Computed properties of Ti2ZnAl3 (R-3m)

This crystal was built from Zr2PdAl3 (R-3m; itself a constructed crystal) by replacing Zr by Ti, then replacing Pd by Zn.

Structure relaxed by r2SCAN in our DFT code. Also run on that structure: PBEsol+SOC (VASP). Relaxed separately: the hybrid HSE06 (our DFT code) and PBEsol (our DFT code).

Computing times, on virtual CPUs of a shared AMD EPYC server
Method | k-points | One run
r2SCAN (our DFT code) | 9×9×9 | 47 s on 1 CPU
PBEsol (our DFT code) | 9×9×9 | 32 s on 1 CPU
PBEsol+SOC (VASP) | 9×9×9 | not given
r2SCAN (our DFT code, second run) | 9×9×9 | 73 s on 1 CPU
HSE06 (our DFT code) | 7×7×7 | 49 s on 2 CPUs
HISS (our DFT code) | 7×7×7 | 56 s on 2 CPUs
One run is the wall time to compute the 6-atom cell from scratch, at fixed geometry with those k-points, plus any analysis of its bands, orbitals and charges, which differs between methods.

HSE06 tends to make a metal's bands too wide and its moments too large, so a GGA is often nearer to measurement. The density of states is a broadened average over interpolated bands, and can be 20% or more from the value at the Fermi level itself. A review of the runs doubts the density of states and highest phonon at Γ from r2SCAN (our DFT code), r2SCAN (our DFT code, second run), HSE06 (our DFT code) and HISS (our DFT code), as a missing or small moment may come from starting with too little spin, or none.

The crystal is trigonal (R-3m). Its primitive cell in JSON:
{"lattice_angstrom": [[1.4819, 4.0608, -2.5668], [-2.9638, 4.0608, 0.0], [1.4819, 4.0608, 2.5668]], "species": ["Al", "Al", "Al", "Ti", "Ti", "Zn"], "fractional": [[0.0, 0.0, 0.5], [0.5, 0.0, 0.0], [0.0, 0.5, 0.0], [0.377, 0.377, 0.377], [0.623, 0.623, 0.623], [0.0, 0.0, 0.0]]}

Property | r2SCAN | HSE06 | PBEsol | PBEsol+SOC
Formation energy (eV/atom) | −0.401 | −0.357 | −0.347 | n/a
Volume per atom (Å³) | 15.45 | 15.49 | 15.28 | n/a
Bulk modulus (GPa) | n/a | 121 | 120 | n/a
Density of states at E_F (states/eV per atom) | 0.57 | 0.42 | 0.62 | 0.63
Shear modulus (GPa) | n/a | 103 | 100 | n/a
Debye temperature from elasticity (K) | n/a | 641 | 632 | n/a
Highest phonon at Γ (cm⁻¹) | 545 | 542 | 542 | n/a

It has no band gap in r2SCAN, and the states at the Fermi level are mainly Ti d. It has none in HSE06 or HISS either.

At 0 K, r2SCAN finds no imaginary vibration at the zone centre.